Relaxed surfaces of AlSnAgS4 (P4322)

Miller indices refer to the conventional cell with roughly a = 7.4 Å, c = 10.4 Å. A slab's termination, or an adsorbate's site, needn't be the most stable one. Unless it was free, the lattice is the bulk crystal's, which may come from another functional.

A (001) slab (8 Ag, 8 Al, 32 S and 8 Sn atoms), relaxed in r2SCAN with the first 26 atoms held:
56
Lattice="7.4233 0 0 0 14.8467 0 0 0 24.8974" pbc="T T F"
S 1.767 7.324 10.957
S 1.767 14.747 10.957
S 1.773 3.947 11.084
Al 0 5.665 11.137
Sn 3.712 5.677 11.137
S 1.773 11.371 11.084
Al 0 13.088 11.137
Sn 3.712 13.101 11.137
S 5.65 3.947 11.189
S 5.65 11.371 11.189
S 5.656 7.324 11.316
S 5.656 14.747 11.316
Ag 1.888 1.888 12.449
Ag 1.888 9.312 12.449
S 7.324 5.656 13.581
S 7.324 13.079 13.581
S 3.947 5.65 13.709
S 3.947 13.074 13.709
Al 5.665 0 13.761
S 3.947 1.773 13.813
Sn 5.677 3.712 13.761
Al 5.665 7.423 13.761
S 3.947 9.196 13.813
Sn 5.677 11.135 13.761
S 7.324 1.767 13.941
S 7.324 9.191 13.941
Ag 5.524 13.123 7.865
S 0.169 1.789 8.168
S 3.444 1.845 8.209
S 0.118 9.095 8.182
S 3.412 9.145 8.192
S 3.494 5.665 8.512
S 3.317 13.106 8.477
Sn 1.769 3.692 8.625
S 0.098 5.635 8.606
S 0.269 13.059 8.604
Al 1.82 0.268 8.689
Al 1.767 7.414 8.672
Sn 1.732 10.864 8.653
Ag 5.516 1.869 9.661
Ag 5.456 9.289 9.672
Ag 1.873 12.908 15.169
Ag 1.852 5.476 15.313
Al 0.122 1.683 16.221
Al 0.129 9.304 16.221
S 5.613 0.054 16.257
Sn 3.564 1.593 16.259
Sn 3.566 9.351 16.262
S 5.687 7.738 16.353
S 5.619 10.973 16.359
S 5.711 3.284 16.455
S 1.818 3.327 16.676
S 1.788 7.659 16.69
S 1.724 10.937 16.726
S 1.698 0.054 16.751
Ag 5.915 5.525 16.966

A (211) slab (16 Ag, 16 Al, 64 S and 16 Sn atoms), relaxed in r2SCAN with the first 56 atoms held:
112
Lattice="12.857 0 0 -4.2848 14.2143 0 0 0 29.2384" pbc="T T F"
Al 6.429 12.549 11.818
Sn 8.571 5.55 11.995
S 11.78 0.44 12.542
S 2.322 11.402 12.537
S 8.482 11.419 12.52
S 10.807 4.433 12.647
S 9.841 7.675 12.624
S 4.49 4.227 12.78
S 5.447 0.801 12.874
S 3.31 7.655 12.869
Ag 2.124 3.514 13.074
Ag 0.019 10.701 13.102
Al -1.015 6.529 13.442
Sn 4.286 9.958 13.39
Sn 3.278 13.645 13.437
Al 5.301 6.394 13.525
Sn -3.277 13.492 13.531
Al 6.428 2.959 13.567
Ag 10.733 2.267 13.838
Ag 8.553 9.363 13.921
S 5.362 12.237 14.023
S 7.302 5.144 14.174
S 8.367 1.681 14.339
S 0.976 5.371 14.268
S 0.089 8.519 14.296
S 6.25 8.541 14.289
S 2.049 1.469 14.462
S -1.162 12.368 14.496
Al 2.143 7.38 14.983
Sn 4.285 0.381 15.16
S 4.196 6.25 15.686
S 10.893 6.233 15.702
S 3.209 9.485 15.708
S 5.555 2.506 15.789
S 2.236 13.479 15.812
S 8.776 13.273 15.945
S 11.881 2.487 16.035
S 9.733 9.847 16.039
Ag 6.41 12.56 16.24
Ag 8.59 5.532 16.267
Al 7.556 1.36 16.608
Sn 0 4.789 16.555
Sn -1.008 8.476 16.602
Al 1.015 1.225 16.691
Sn 5.294 8.323 16.696
Al -2.143 12.004 16.732
Ag 2.162 11.313 17.003
Ag 4.267 4.194 17.086
S 1.076 7.068 17.188
S -1.269 14.19 17.339
S 9.547 0.203 17.433
S 8.66 3.35 17.461
S 1.964 3.372 17.455
S -0.204 10.727 17.504
S 6.335 10.514 17.627
S 7.409 7.199 17.661
Sn 9.879 9.744 7.196
S -0.943 8.505 8.184
S -2.004 11.94 8.16
S 11.054 2.41 9.129
Sn 0.054 10.711 9.068
S 2.372 9.741 9.22
S 1.431 12.827 9.239
S 9.766 5.917 9.632
S 8.882 9.438 9.566
S 7.618 12.896 9.607
Sn -0.106 0.962 10.345
Al -2.096 8.075 10.323
Ag 6.687 8.811 10.327
Al -3.244 11.637 10.283
Ag 9.076 1.758 10.352
Sn 5.303 4.424 10.374
Sn -1.082 4.494 10.393
Al 3.081 11.642 10.374
S 1.073 3.18 10.716
Ag 1.945 8.029 10.855
Ag 0.125 13.953 10.927
S 5.219 10.589 11.046
S -0.164 6.791 11.142
S -1.298 10.298 11.09
S 4.363 13.668 11.079
S -2.313 13.77 11.106
S 7.452 3.306 11.34
S 6.337 6.632 11.3
Al 10.823 2.257 18.244
Sn 8.57 9.405 18.424
S -0.043 1.093 18.811
S 6.608 1.1 18.847
S -1.027 4.34 18.832
S -2.072 8.299 19.029
S -3.064 11.538 18.986
Ag 2.014 8.046 19.244
S 4.481 8.112 19.184
S 5.44 4.686 19.343
S 3.252 11.473 19.293
Ag 0.304 14.084 19.282
Ag 10.236 5.944 19.629
Ag 7.98 13.13 19.641
Sn 7.593 3.453 19.653
Al 6.533 6.737 19.743
Al 5.438 10.298 19.728
Al -0.927 10.421 19.68
Sn 4.335 13.888 19.822
S 9.612 1.999 20.437
S 7.272 8.957 20.591
S -0.311 12.333 20.806
S 6.057 12.265 20.799
S 8.197 5.545 20.892
S 0.667 9.235 20.882
Al 1.653 11.25 20.943
S 3.034 13.925 22.079
S 2.729 12.061 22.78

A (100) slab (8 Ag, 8 Al, 32 S and 8 Sn atoms), relaxed in r2SCAN with the first 22 atoms held:
56
Lattice="7.4233 0 0 0 10.4974 0 0 0 27.6589" pbc="T T F"
S 5.656 7.693 11.048
S 1.767 8.053 11.048
Al 1.759 0 11.147
Al 5.665 5.249 11.147
S 1.767 2.445 11.247
S 5.656 2.804 11.247
S 3.476 0.052 12.92
S 0.1 0.18 12.915
Al 0 2.624 12.906
Sn 3.712 2.624 12.893
S 7.324 5.069 12.915
S 3.947 5.196 12.92
Ag 1.888 6.561 13.036
Ag 5.535 9.185 13.036
S 1.773 2.572 14.623
S 5.65 2.677 14.623
Sn 1.746 0 14.859
Sn 5.677 5.249 14.859
S 5.65 7.821 15.095
S 1.773 7.925 15.095
Ag 5.535 1.312 16.682
Ag 1.888 3.937 16.682
S 1.756 1.934 6.653
S 5.668 3.314 6.653
S 5.639 7.749 7.602
S 1.784 7.997 7.602
Sn 5.621 5.279 7.835
Sn 1.802 10.467 7.835
Ag 5.932 2.049 8.779
Ag 1.491 3.199 8.779
Al 0 7.873 9.388
Sn 3.712 7.873 9.411
S 3.791 5.283 9.496
S 0.034 5.392 9.473
S 7.389 10.354 9.473
S 3.633 10.463 9.496
S 3.953 5.333 16.84
Al 0 7.873 16.844
Sn 3.712 7.873 16.849
S 3.471 10.413 16.84
S 7.307 5.449 16.857
S 0.116 10.297 16.857
S 1.815 2.366 18.451
S 5.608 2.883 18.451
S 5.654 7.704 18.572
S 1.769 8.042 18.572
Al 5.699 5.265 18.784
Al 1.725 10.481 18.784
Al 0 2.624 19.812
Ag 1.847 5.945 19.824
Ag 5.577 9.801 19.824
Sn 3.712 2.624 19.975
S 3.471 0.304 20.545
S 0.162 0.507 20.52
S 7.262 4.742 20.52
S 3.953 4.945 20.545
